Relaxed structures from a DFT study of gaseous CHCl; name: chloromethylene

They can include metastable forms and fragments. An ion may have rearranged or come apart. Learned potentials proposed many of the starting structures.

The neutral form of CHCl (1 C, 1 Cl and 1 H atoms, singlet), relaxed in ωB97X-D3(BJ):
3
pbc="F F F"
C -0.489 0.143 -0.292
H -0.421 -0.941 -0.078
Cl 0.91 0.798 0.37

The cation of CHCl (1 C, 1 Cl and 1 H atoms, charge +1, doublet), relaxed in ωB97X-D3(BJ):
3
pbc="F F F"
C -0.3 0.121 -0.194
H -0.644 -0.922 -0.217
Cl 0.944 0.802 0.411

The anion of CHCl (1 C, 1 Cl and 1 H atoms, charge -1, doublet), relaxed in ωB97X-D3(BJ):
3
pbc="F F F"
C -0.593 0.133 -0.328
H -0.424 -0.942 -0.069
Cl 1.017 0.809 0.397
